Relaxed structures from a DFT study of randomly placed interstitial O atoms in TiSi (Pnma); 3.1 per 100 lattice sites

They can include metastable forms, forms that only their symmetry keeps from distorting, and reference structures, such as a clean host or a free molecule. Many lattices were held, and may come from another functional. Learned potentials proposed many of the starting structures, and made any amorphous part.

A periodic cell (6 O, 96 Si and 96 Ti atoms), relaxed in PBEsol with the lattice free:
198
Lattice="-12.9785 -0.0013 0.0009 -0.0013 -14.6704 0.0206 -0.0012 -0.0213 14.9438" pbc="T T T"
Ti -11.839 -10.08 0.642
Ti -5.425 -2.764 0.647
Si -3.483 -0.782 0.605
Ti -11.833 -13.743 0.651
Ti -5.343 -13.718 0.657
Si -3.53 -11.901 0.75
Ti -5.34 -10.078 0.67
Si -10.015 -8.272 0.745
Ti -11.833 -6.465 0.658
Ti -5.355 -6.435 0.657
Si -3.535 -4.628 0.728
Ti -11.805 -2.769 0.662
Si -10.02 -11.881 0.768
Si -3.525 -8.247 0.754
Si -10.039 -4.667 0.809
Si -10.039 -0.901 0.809
O -3.83 -2.067 1.679
Ti -2.076 -13.711 1.842
Si -6.775 -11.9 1.775
Si -0.275 -11.925 1.752
Si -6.771 -8.26 1.776
Si -0.284 -8.256 1.76
Si -6.802 -4.612 1.769
Si -0.226 -4.633 1.783
Ti -8.614 -2.762 1.809
Si -6.801 -0.901 1.761
Si -0.281 -0.921 1.769
Ti -8.579 -13.726 1.862
Ti -8.578 -10.076 1.864
Ti -2.085 -10.086 1.859
Ti -8.592 -6.462 1.875
Ti -2.084 -6.419 1.851
Ti -2.003 -2.83 1.884
Ti -4.413 -11.947 3.144
Ti -10.876 -8.277 3.15
Ti -4.398 -8.236 3.137
Si -12.689 -13.76 3.232
Si -6.235 -13.738 3.227
Ti -10.872 -11.914 3.165
Si -12.685 -10.113 3.166
Si -6.199 -10.082 3.234
Si -6.224 -6.433 3.226
Ti -10.878 -4.614 3.184
Ti -4.433 -4.619 3.16
Si -12.664 -2.76 3.233
Si -6.298 -2.782 3.232
Ti -10.883 -0.906 3.156
Ti -4.463 -0.932 3.175
Si -12.68 -6.445 3.255
Si -9.439 -13.742 4.241
Si -3.036 -10.117 4.221
Si -2.981 -6.38 4.242
Si -9.448 -2.757 4.231
Si -2.981 -13.784 4.254
Ti -1.178 -11.989 4.302
Si -9.424 -10.094 4.265
Ti -7.639 -8.253 4.345
Ti -1.222 -8.232 4.282
Si -9.459 -6.436 4.277
Ti -7.655 -4.62 4.336
Ti -1.132 -4.589 4.34
Si -2.945 -2.775 4.319
Ti -7.642 -0.903 4.337
Ti -1.143 -0.927 4.334
Ti -7.619 -11.916 4.354
Ti -11.838 -13.765 5.643
Ti -5.346 -13.743 5.635
Ti -11.74 -10.185 5.598
Ti -5.349 -10.08 5.636
Ti -5.361 -6.42 5.624
Ti -5.345 -2.773 5.609
Ti -11.818 -2.743 5.637
Si -10.015 -0.893 5.649
Si -9.973 -11.956 5.718
Si -3.543 -11.935 5.714
Si -10.033 -8.262 5.716
Si -3.552 -8.209 5.652
Ti -11.797 -6.355 5.662
Si -9.997 -4.57 5.73
Si -3.546 -4.588 5.729
Si -3.54 -0.924 5.728
O -0.567 -9.389 5.75
Si -6.793 -8.259 6.745
Si -6.774 -4.603 6.74
Si -6.708 -0.907 6.72
Si -0.307 -0.919 6.743
Ti -2.128 -13.763 6.839
Ti -8.536 -13.72 6.786
Si -0.295 -11.969 6.758
Si -6.751 -11.907 6.759
Ti -8.587 -10.091 6.832
Ti -2.126 -10.082 6.779
Si -0.195 -8.099 6.828
Ti -8.603 -6.435 6.835
Ti -2.072 -6.342 6.809
Si -0.267 -4.558 6.755
Ti -2.104 -2.76 6.84
Ti -8.541 -2.734 6.793
Ti -10.949 -0.805 8.046
Ti -4.398 -11.984 8.149
Ti -10.89 -11.91 8.101
Ti -10.906 -8.259 8.126
Ti -4.466 -8.184 8.077
Ti -10.889 -4.677 8.128
Ti -4.402 -4.592 8.122
Ti -4.395 -0.934 8.132
Si -12.74 -13.733 8.228
Si -6.199 -13.749 8.204
Si -6.174 -10.087 8.201
Si -6.234 -6.413 8.185
Si -6.201 -2.783 8.194
Si -12.648 -2.747 8.195
Si -12.67 -10.121 8.276
O -2.688 -9.003 8.314
Si -12.69 -6.348 8.277
O -9.177 -1.682 8.365
Si -9.395 -13.676 9.168
Si -9.446 -10.084 9.234
Si -2.945 -6.384 9.246
Si -2.97 -2.761 9.236
Si -2.965 -13.789 9.256
Ti -7.595 -11.886 9.346
Ti -1.17 -11.948 9.344
Ti -7.622 -8.265 9.322
Ti -1.074 -8.247 9.289
Si -9.449 -6.462 9.259
Ti -7.61 -4.669 9.336
Ti -1.133 -4.543 9.342
Si -9.473 -3.064 9.308
Ti -7.561 -0.904 9.316
Ti -1.142 -0.934 9.319
Si -3.022 -10.251 9.405
Si -9.984 -1.019 10.508
Ti -5.351 -13.776 10.616
Ti -11.832 -10.09 10.643
Ti -5.303 -10.077 10.615
Ti -5.336 -6.452 10.586
Ti -11.814 -2.821 10.602
Ti -5.342 -2.78 10.6
Ti -11.854 -13.758 10.666
Si -10.02 -11.882 10.69
Si -10.014 -8.283 10.707
Ti -11.845 -6.472 10.654
Si -3.536 -4.601 10.697
Si -3.531 -0.947 10.7
Si -3.564 -12.018 10.788
Si -3.546 -8.238 10.783
Si -10.055 -4.729 10.817
Si -6.699 -11.878 11.741
Si -0.306 -11.909 11.738
Si -6.75 -8.274 11.732
Si -0.307 -8.275 11.742
Si -6.727 -4.658 11.731
Si -0.285 -4.627 11.747
Ti -8.522 -2.869 11.728
Si -0.299 -0.957 11.741
Si -6.723 -0.916 11.723
O -10.271 -14.572 11.754
Ti -2.092 -13.788 11.799
Ti -8.496 -13.631 11.817
Ti -8.566 -10.097 11.82
Ti -2.134 -10.096 11.813
Ti -8.564 -6.486 11.838
Ti -2.103 -6.429 11.819
Ti -2.086 -2.794 11.781
Ti -10.913 -11.873 13.135
Ti -4.396 -11.898 13.149
Ti -10.888 -8.279 13.115
Ti -4.395 -8.253 13.142
Ti -4.393 -4.619 13.11
O -9.219 -1.648 13.144
Ti -4.375 -0.945 13.125
Si -12.815 -13.701 13.228
Si -6.185 -13.749 13.194
Si -12.715 -10.081 13.194
Si -6.188 -10.076 13.208
Si -12.722 -6.465 13.21
Si -6.198 -6.456 13.198
Ti -10.927 -4.684 13.178
Si -12.723 -2.811 13.194
Si -6.205 -2.796 13.158
Ti -11.083 -0.864 13.241
Si -2.933 -2.8 14.139
Si -2.933 -13.689 14.167
Si -9.437 -10.095 14.225
Si -2.978 -10.08 14.235
Si -9.448 -6.467 14.24
Si -2.96 -6.442 14.229
Si -9.433 -13.695 14.316
Ti -7.608 -11.906 14.307
Ti -1.164 -11.865 14.32
Ti -7.628 -8.274 14.316
Ti -1.159 -8.273 14.317
Ti -7.647 -4.641 14.302
Ti -1.145 -4.622 14.337
Si -9.507 -2.895 14.307
Ti -7.623 -0.931 14.258
Ti -1.181 -0.948 14.314

A periodic cell (6 O, 96 Si and 96 Ti atoms), relaxed in PBEsol with the lattice free:
198
Lattice="-12.9834 0.0056 0.006 0.009 -10.9908 -9.9678 0.0001 -10.9949 9.9721" pbc="T T T"
Si -10 -11.941 -9.062
Si -6.76 -11.912 -8.206
Si -0.284 -11.878 -8.146
Ti -2.105 -10.074 -8.135
Ti -8.571 -10.04 -8.131
Ti -10.919 -11.9 -6.761
Ti -4.387 -11.91 -6.836
Ti -4.382 -8.25 -6.825
Ti -10.892 -8.23 -6.794
Si -12.709 -13.732 -6.723
Si -6.195 -13.743 -6.746
Si -6.202 -10.079 -6.733
Si -12.696 -10.046 -6.724
Si -9.469 -13.736 -5.7
Si -2.936 -13.715 -5.729
Ti -7.655 -11.921 -5.674
Si -9.445 -10.074 -5.714
Si -2.953 -10.086 -5.726
Ti -7.645 -8.237 -5.651
Si -9.448 -6.412 -5.695
Si -2.958 -6.422 -5.723
Ti -7.654 -15.553 -5.644
Ti -1.137 -15.557 -5.636
Ti -1.132 -11.894 -5.623
Ti -1.148 -8.246 -5.633
Ti -5.316 -13.756 -4.358
Si -3.483 -15.54 -4.292
Ti -11.835 -13.72 -4.324
Si -3.526 -11.901 -4.262
Ti -11.823 -10.083 -4.323
Ti -5.352 -10.082 -4.319
Si -3.516 -8.268 -4.285
Ti -11.828 -6.465 -4.347
Ti -5.31 -6.433 -4.324
Si -10.043 -15.555 -4.236
Si -10.008 -11.903 -4.233
Si -10.002 -8.258 -4.24
Si -6.793 -15.53 -3.303
Si -6.806 -11.979 -3.316
Si -6.798 -8.239 -3.302
Si -0.31 -4.689 -3.298
Si -0.29 -15.535 -3.222
Si -0.281 -11.902 -3.217
Si -0.283 -8.276 -3.227
Si -6.735 -4.632 -3.203
Ti -2.099 -17.351 -3.136
Ti -8.555 -17.335 -3.135
Ti -8.619 -13.758 -3.109
Ti -2.092 -13.714 -3.137
Ti -8.56 -10.081 -3.123
Ti -2.097 -10.085 -3.136
Ti -2.111 -6.465 -3.136
Ti -8.589 -6.421 -3.108
Ti -4.361 -19.187 -1.86
Ti -10.962 -19.129 -1.882
Si -6.233 -17.456 -1.857
Ti -4.278 -15.535 -1.864
Ti -4.369 -11.925 -1.855
Si -6.25 -10.218 -1.888
Ti -4.295 -8.255 -1.854
Si -12.753 -2.903 -1.88
Si -12.745 -17.347 -1.761
Ti -10.9 -15.554 -1.831
Si -12.691 -13.715 -1.755
Si -6.206 -13.693 -1.801
Ti -10.886 -11.887 -1.838
Si -12.696 -10.079 -1.756
Ti -10.884 -8.261 -1.837
Si -12.709 -6.454 -1.771
Si -6.184 -6.412 -1.763
Ti -10.923 -4.663 -1.817
Ti -4.338 -4.624 -1.842
O -9.112 -19.86 -1.709
Si -6.148 -2.865 -1.685
O -5.865 -16.137 -0.778
O -5.886 -8.937 -0.815
O -12.424 -1.623 -0.782
Si -3.008 -21.022 -0.728
Si -2.928 -17.383 -0.71
Si -9.464 -17.342 -0.677
Si -9.514 -13.707 -0.714
Si -2.928 -13.724 -0.715
Ti -7.665 -11.95 -0.665
Si -9.447 -10.08 -0.716
Si -2.928 -10.1 -0.714
Si -9.499 -6.422 -0.713
Si -2.939 -6.437 -0.711
Ti -1.148 -4.654 -0.668
Si -2.926 -2.759 -0.719
Ti -7.547 -0.912 -0.682
Si -9.505 -21.135 -0.586
Ti -7.537 -19.235 -0.634
Ti -1.156 -19.212 -0.644
Ti -7.73 -15.492 -0.59
Ti -1.125 -15.539 -0.64
Ti -1.126 -11.907 -0.636
Ti -1.128 -8.263 -0.645
Ti -7.718 -8.195 -0.6
Ti -7.65 -4.652 -0.61
Si -9.499 -2.934 -0.584
Ti -1.242 -0.816 -0.631
Ti -11.856 -17.397 0.64
Ti -11.799 -20.993 0.662
Ti -5.326 -21.031 0.685
Si -3.508 -19.221 0.736
Ti -5.3 -17.385 0.686
Ti -11.855 -13.722 0.66
Ti -5.314 -13.704 0.671
Si -10.027 -11.895 0.743
Si -3.491 -11.922 0.735
Ti -11.846 -10.078 0.652
Ti -5.29 -10.098 0.676
Si -10.047 -8.256 0.74
Ti -11.879 -6.439 0.653
Ti -5.301 -6.366 0.688
Si -3.49 -4.58 0.725
Ti -11.776 -2.793 0.696
Ti -5.313 -2.775 0.686
Si -3.553 -0.909 0.722
Si -10.034 -19.189 0.829
Si -10.062 -15.552 0.763
Si -3.435 -15.543 0.77
Si -3.456 -8.239 0.763
Si -10.045 -4.699 0.839
Si -6.778 -11.912 1.737
Si -6.754 -19.213 1.791
Si -0.289 -19.235 1.766
Si -0.277 -15.573 1.766
Ti -8.601 -13.742 1.843
Si -0.271 -11.909 1.771
Ti -8.573 -10.063 1.843
Si -0.297 -8.256 1.769
Si -6.76 -8.208 1.816
Ti -2.081 -6.401 1.85
Si -6.769 -4.593 1.773
Si -0.296 -4.578 1.758
Ti -2.095 -2.731 1.84
Ti -8.58 -17.383 1.867
Ti -2.083 -17.414 1.861
Si -6.787 -15.545 1.859
Ti -2.067 -13.726 1.864
Ti -2.084 -10.097 1.859
Ti -8.581 -6.449 1.868
Ti -8.593 -2.803 1.86
Ti -4.391 -15.567 3.138
Ti -10.891 -11.92 3.133
Ti -4.374 -11.914 3.144
Ti -10.913 -8.204 3.129
Ti -4.37 -4.562 3.125
Si -12.701 -17.411 3.226
Ti -10.9 -15.596 3.161
Si -12.695 -13.745 3.239
Si -12.691 -10.071 3.229
Si -6.194 -10.061 3.178
Ti -4.376 -8.237 3.151
Si -12.724 -6.401 3.226
Ti -10.929 -4.576 3.198
Si -6.192 -17.403 3.265
Si -6.197 -13.722 3.264
Si -6.179 -6.38 3.261
Si -9.524 -10.033 4.201
Si -9.48 -6.365 4.247
Si -2.943 -6.393 4.243
Ti -1.151 -15.598 4.302
Si -9.491 -13.785 4.251
Si -2.947 -13.758 4.262
Ti -7.715 -11.93 4.282
Ti -1.152 -11.911 4.307
Si -2.933 -10.073 4.258
Ti -7.681 -8.164 4.308
Ti -1.144 -8.234 4.323
Ti -7.634 -15.578 4.362
Si -10.059 -11.903 5.638
Ti -11.861 -10.045 5.64
Ti -5.233 -10.02 5.578
Si -10.074 -8.182 5.634
Ti -11.873 -6.377 5.643
Si -10.041 -15.596 5.746
Si -3.489 -15.608 5.719
Ti -11.859 -13.75 5.666
Ti -5.29 -13.832 5.659
Si -3.516 -11.93 5.704
Si -3.482 -8.193 5.709
Ti -5.312 -6.351 5.662
O -7.064 -10.815 5.778
Si -0.336 -11.893 6.667
Ti -8.627 -10.021 6.74
Si -6.702 -8.233 6.666
Si -0.333 -8.208 6.731
Ti -8.516 -13.795 6.792
Ti -2.072 -13.765 6.838
Ti -2.124 -10.068 6.838
Si -6.618 -12.065 6.851
Ti -10.92 -11.897 8.122
Ti -4.377 -11.931 8.125
Si -12.736 -9.99 8.176
O -9.131 -12.669 8.293
Si -6.126 -10.058 8.256

A periodic cell (6 O, 96 Si and 96 Ti atoms), relaxed in PBEsol with the lattice free:
198
Lattice="6.492 -10.9992 -0.0211 12.9844 7.333 0.0154 0.0011 0.0299 14.9473" pbc="T T T"
Ti 7.691 -9.973 0.65
Ti 7.65 -6.41 0.641
Ti 14.141 -6.402 0.646
Ti 7.625 -2.749 0.648
Si 9.495 -8.209 0.721
Si 3.012 -4.58 0.728
Si 9.446 -4.588 0.736
Si 15.935 -4.562 0.727
Ti 14.127 -2.748 0.67
Si 9.437 -0.917 0.742
Ti 7.637 0.929 0.655
Ti 14.157 0.941 0.673
Si 9.459 2.762 0.744
Ti 14.2 4.589 0.741
Si 3.039 -0.866 0.761
Si 15.919 -0.91 0.755
Si 6.204 -8.221 1.746
Si 12.686 -0.919 1.747
Si 12.659 2.751 1.673
Ti 4.395 -6.428 1.843
Ti 10.901 -6.401 1.842
Si 6.207 -4.588 1.755
Si 12.698 -4.578 1.754
Ti 10.872 -2.757 1.848
Ti 4.411 -2.746 1.849
Ti 17.35 -2.705 1.837
Si 6.209 -0.904 1.763
Si 6.23 2.769 1.773
Si 12.671 6.556 1.767
Ti 10.873 0.916 1.857
Ti 4.425 0.96 1.855
Ti 10.912 4.616 1.852
Ti 8.607 -8.225 3.112
Ti 8.58 -4.586 3.133
Ti 15.083 -4.572 3.128
Ti 2.094 -0.863 3.13
Ti 8.568 -0.948 3.131
Ti 15.073 -0.93 3.142
Ti 8.603 2.767 3.143
Si 13.209 4.738 3.116
Si 6.792 -10.026 3.214
Si 6.779 -6.413 3.21
Si 13.279 -6.403 3.209
Si 6.76 -2.753 3.214
Si 13.256 -2.754 3.213
Si 6.791 0.929 3.221
Si 13.251 0.87 3.214
Ti 15.15 2.731 3.153
Si 10.029 -6.406 4.241
Si 10.002 -2.768 4.244
Si 3.543 -2.724 4.239
Si 16.508 -2.744 4.239
Si 9.962 0.858 4.233
Si 16.521 0.878 4.247
O 13.559 3.451 4.169
Ti 5.35 -8.247 4.324
Ti 5.344 -4.594 4.318
Ti 11.83 -4.583 4.321
Ti 5.347 -0.893 4.322
Ti 11.8 -0.947 4.318
Si 3.546 0.946 4.251
Ti 5.358 2.765 4.336
Si 10.049 4.602 4.252
Ti 11.834 6.497 4.333
Ti 11.743 2.654 4.382
Ti 7.665 -10.06 5.605
Ti 7.651 -6.426 5.605
Ti 14.135 -6.413 5.607
Ti 14.124 -2.766 5.606
Ti 7.619 -2.748 5.615
Ti 14.145 0.816 5.643
Ti 7.612 0.925 5.636
Si 9.421 2.729 5.649
Si 9.471 -8.232 5.691
Si 3.012 -4.643 5.67
Si 9.44 -4.588 5.701
Si 15.95 -4.582 5.708
Si 15.952 -0.957 5.706
Si 2.991 -0.879 5.709
Si 9.414 -0.946 5.703
Ti 14.19 4.614 5.657
Si 6.24 -8.258 6.715
Si 6.243 -4.608 6.713
Si 12.697 -4.602 6.71
Si 12.67 -0.969 6.693
Si 6.21 -0.892 6.739
Si 6.189 2.772 6.742
Si 12.744 6.45 6.749
Ti 4.436 -6.504 6.76
Ti 10.882 -6.399 6.824
Ti 10.866 -2.773 6.825
Ti 17.397 -2.754 6.808
Ti 4.437 -2.729 6.779
Ti 10.866 0.843 6.775
Ti 4.392 0.946 6.828
Si 12.743 2.688 6.771
Ti 10.954 4.603 6.785
Ti 8.607 -8.229 8.102
Ti 8.569 -4.6 8.102
Ti 15.09 -4.524 8.135
Si 13.265 -2.779 8.122
Ti 15.071 -0.958 8.102
Ti 8.559 -0.905 8.103
Ti 2.094 -0.761 8.128
Ti 15.024 2.591 8.094
Ti 8.513 2.704 8.077
Si 6.779 -10.039 8.177
Si 6.785 -6.427 8.17
Si 13.298 -6.398 8.178
Si 6.766 -2.732 8.188
Si 13.214 0.815 8.17
Si 6.741 0.923 8.193
Si 13.35 4.612 8.203
O 3.789 -3.796 8.315
O 10.334 3.469 8.276
Si 16.559 0.848 9.149
Si 10.014 -6.402 9.224
Si 9.92 -2.772 9.201
Si 16.567 -2.737 9.22
Si 9.991 0.9 9.245
Ti 5.391 -8.24 9.317
Ti 5.376 -4.608 9.305
Ti 11.817 -4.622 9.285
Si 3.48 -2.463 9.31
Ti 11.771 -0.955 9.289
Ti 5.361 -0.841 9.334
Si 3.561 0.991 9.252
Ti 11.92 2.726 9.272
Ti 5.368 2.797 9.328
Ti 11.862 6.455 9.303
Si 10.005 4.73 9.372
Ti 7.644 -10.01 10.583
Ti 7.629 -6.391 10.594
Ti 14.185 -6.386 10.591
Si 2.983 -4.459 10.64
Ti 14.215 -2.751 10.561
Ti 7.6 -2.741 10.603
Ti 14.076 0.891 10.567
Ti 7.628 0.953 10.596
Ti 14.162 4.645 10.641
Si 9.463 -8.197 10.686
Si 9.423 -4.579 10.677
Si 9.398 -0.903 10.679
Si 15.986 -0.94 10.655
Si 15.986 -4.503 10.763
O 12.35 -2.144 10.78
Si 2.951 -0.76 10.776
Si 9.435 2.755 10.783
Si 6.258 -8.228 11.723
Si 6.197 -4.551 11.747
Si 12.719 -4.598 11.744
Si 6.216 -0.866 11.735
O 15.597 1.561 11.7
Si 12.674 2.709 11.673
Si 6.235 2.8 11.737
Si 12.682 6.484 11.664
Ti 4.486 -6.445 11.835
Ti 10.887 -6.382 11.801
Ti 4.392 -2.663 11.766
Ti 10.757 -2.745 11.821
Ti 17.403 -2.685 11.845
Si 12.719 -0.811 11.84
Ti 10.853 0.909 11.821
Ti 4.422 1.008 11.836
Ti 10.911 4.606 11.81
Ti 8.632 -8.2 13.097
Ti 8.59 -4.552 13.096
Ti 15.083 -4.533 13.118
Ti 8.581 -0.897 13.11
Ti 15.025 -0.915 13.1
Ti 8.591 2.783 13.145
Si 13.203 4.503 13.067
Si 6.803 -10 13.171
Si 6.809 -6.384 13.186
Si 13.287 -6.382 13.186
Si 6.769 -2.714 13.183
Ti 2.152 -0.845 13.165
Si 6.791 0.96 13.191
Ti 15.057 2.789 13.18
Si 13.28 -2.746 13.276
Si 13.207 0.974 13.282
Si 10.04 -6.371 14.208
Si 3.569 -2.709 14.221
Si 9.988 -2.729 14.25
Si 16.466 -2.661 14.223
Si 9.999 0.931 14.231
Si 3.568 0.985 14.243
Si 10.028 4.632 14.235
O 13.547 5.732 14.193
Ti 5.354 -8.205 14.286
Ti 5.355 -4.56 14.296
Ti 11.829 -4.549 14.297
Ti 5.367 -0.862 14.302
Ti 11.81 -0.921 14.283
Si 16.541 0.926 14.292
Ti 5.372 2.8 14.314
Ti 11.775 2.753 14.273
Ti 11.742 6.567 14.315

A periodic cell (96 Si and 96 Ti atoms), relaxed in PBEsol with the lattice free:
192
Lattice="-12.9399 0.0001 0.0003 0.0001 -14.459 -0.0003 -0.0003 0.0002 14.8967" pbc="T T T"
Ti -11.798 -13.555 0.639
Ti -5.328 -13.555 0.639
Ti -11.798 -9.94 0.639
Ti -5.328 -9.941 0.639
Ti -11.798 -6.326 0.639
Ti -5.328 -6.326 0.639
Ti -11.798 -2.711 0.639
Ti -5.328 -2.711 0.639
Si -9.99 -11.748 0.73
Si -3.52 -11.748 0.73
Si -9.99 -8.133 0.73
Si -3.52 -8.133 0.73
Si -9.99 -4.518 0.73
Si -3.52 -4.518 0.73
Si -9.99 -0.904 0.73
Si -3.52 -0.904 0.73
Ti -8.563 -13.555 1.844
Ti -2.093 -13.555 1.844
Si -6.755 -11.748 1.753
Si -0.285 -11.748 1.753
Ti -8.563 -9.94 1.844
Ti -2.093 -9.941 1.844
Si -6.755 -8.133 1.753
Si -0.285 -8.133 1.753
Ti -8.563 -6.326 1.844
Ti -2.093 -6.326 1.844
Si -6.755 -4.519 1.753
Si -0.285 -4.518 1.753
Ti -8.563 -2.711 1.844
Ti -2.093 -2.711 1.844
Si -6.755 -0.904 1.753
Si -0.285 -0.904 1.753
Ti -10.847 -11.748 3.123
Ti -4.377 -11.748 3.122
Ti -10.847 -8.133 3.123
Ti -4.377 -8.133 3.122
Ti -10.847 -4.518 3.123
Ti -4.377 -4.518 3.123
Ti -10.847 -0.904 3.123
Ti -4.377 -0.903 3.123
Si -12.655 -13.555 3.212
Si -6.185 -13.555 3.212
Si -12.655 -9.941 3.212
Si -6.185 -9.941 3.212
Si -12.655 -6.326 3.212
Si -6.185 -6.326 3.212
Si -12.655 -2.711 3.212
Si -6.185 -2.711 3.212
Si -9.42 -13.555 4.237
Si -2.95 -13.555 4.236
Si -9.42 -9.94 4.237
Si -2.95 -9.941 4.237
Si -9.42 -6.326 4.237
Si -2.95 -6.326 4.237
Si -9.42 -2.711 4.237
Si -2.95 -2.711 4.237
Ti -7.612 -11.748 4.325
Ti -1.142 -11.748 4.325
Ti -7.612 -8.133 4.326
Ti -1.142 -8.133 4.325
Ti -7.612 -4.518 4.326
Ti -1.142 -4.518 4.326
Ti -7.612 -0.904 4.326
Ti -1.142 -0.904 4.325
Ti -11.798 -13.555 5.605
Ti -5.328 -13.555 5.604
Ti -11.798 -9.94 5.605
Ti -5.328 -9.941 5.604
Ti -11.798 -6.325 5.605
Ti -5.328 -6.326 5.605
Ti -11.798 -2.711 5.605
Ti -5.328 -2.711 5.605
Si -9.99 -11.748 5.695
Si -3.52 -11.748 5.695
Si -9.99 -8.133 5.696
Si -3.52 -8.133 5.695
Si -9.99 -4.518 5.696
Si -3.52 -4.518 5.696
Si -9.99 -0.904 5.696
Si -3.52 -0.903 5.696
Si -6.755 -11.748 6.718
Si -0.285 -11.748 6.718
Si -6.755 -8.133 6.718
Si -0.285 -8.133 6.718
Si -6.755 -4.518 6.718
Si -0.285 -4.518 6.718
Si -6.755 -0.904 6.718
Si -0.285 -0.904 6.718
Ti -8.563 -13.555 6.809
Ti -2.093 -13.555 6.809
Ti -8.563 -9.94 6.809
Ti -2.093 -9.94 6.809
Ti -8.563 -6.326 6.81
Ti -2.093 -6.326 6.809
Ti -8.563 -2.711 6.81
Ti -2.093 -2.711 6.809
Ti -10.847 -11.748 8.088
Ti -4.377 -11.748 8.088
Ti -10.847 -8.133 8.088
Ti -4.377 -8.133 8.088
Ti -10.847 -4.518 8.088
Ti -4.377 -4.518 8.088
Ti -10.847 -0.903 8.088
Ti -4.377 -0.903 8.088
Si -12.655 -13.555 8.177
Si -6.185 -13.555 8.177
Si -12.655 -9.94 8.177
Si -6.185 -9.941 8.177
Si -12.655 -6.325 8.178
Si -6.185 -6.326 8.177
Si -12.655 -2.711 8.178
Si -6.185 -2.711 8.177
Si -9.42 -13.555 9.202
Si -2.95 -13.555 9.202
Si -9.42 -9.94 9.202
Si -2.95 -9.94 9.202
Si -9.42 -6.326 9.203
Si -2.95 -6.326 9.202
Si -9.42 -2.711 9.203
Si -2.95 -2.711 9.202
Ti -7.612 -11.748 9.291
Ti -1.142 -11.748 9.291
Ti -7.612 -8.133 9.291
Ti -1.142 -8.133 9.291
Ti -7.612 -4.518 9.291
Ti -1.142 -4.518 9.291
Ti -7.612 -0.903 9.291
Ti -1.142 -0.903 9.291
Ti -11.798 -13.555 10.57
Ti -5.328 -13.555 10.57
Ti -11.798 -9.94 10.57
Ti -5.328 -9.94 10.57
Ti -11.798 -6.325 10.57
Ti -5.328 -6.326 10.57
Ti -11.798 -2.711 10.57
Ti -5.328 -2.711 10.57
Si -9.99 -11.748 10.661
Si -3.52 -11.748 10.661
Si -9.99 -8.133 10.661
Si -3.52 -8.133 10.661
Si -9.99 -4.518 10.661
Si -3.52 -4.518 10.661
Si -9.99 -0.903 10.661
Si -3.52 -0.903 10.661
Si -6.755 -11.748 11.684
Si -0.285 -11.748 11.684
Si -6.755 -8.133 11.684
Si -0.285 -8.133 11.684
Si -6.755 -4.518 11.684
Si -0.285 -4.518 11.684
Si -6.755 -0.903 11.684
Si -0.285 -0.904 11.684
Ti -8.563 -13.555 11.775
Ti -2.093 -13.555 11.775
Ti -8.563 -9.94 11.775
Ti -2.093 -9.94 11.775
Ti -8.563 -6.326 11.775
Ti -2.093 -6.326 11.775
Ti -8.563 -2.711 11.775
Ti -2.093 -2.711 11.775
Si -12.655 -13.555 13.143
Si -6.185 -13.555 13.143
Ti -10.847 -11.748 13.054
Ti -4.377 -11.748 13.053
Si -12.655 -9.94 13.143
Si -6.185 -9.94 13.143
Ti -10.847 -8.133 13.054
Ti -4.377 -8.133 13.054
Si -12.655 -6.325 13.143
Si -6.185 -6.326 13.143
Ti -10.847 -4.518 13.054
Ti -4.377 -4.518 13.054
Si -12.655 -2.711 13.143
Si -6.185 -2.711 13.143
Ti -10.847 -0.903 13.054
Ti -4.377 -0.903 13.054
Si -9.42 -13.555 14.168
Si -2.95 -13.555 14.168
Si -9.42 -9.94 14.168
Si -2.95 -9.94 14.168
Si -9.42 -6.325 14.168
Si -2.95 -6.326 14.168
Si -9.42 -2.711 14.168
Si -2.95 -2.711 14.168
Ti -7.612 -11.748 14.257
Ti -1.142 -11.748 14.256
Ti -7.612 -8.133 14.257
Ti -1.142 -8.133 14.257
Ti -7.612 -4.518 14.257
Ti -1.142 -4.518 14.257
Ti -7.612 -0.903 14.257
Ti -1.142 -0.903 14.257
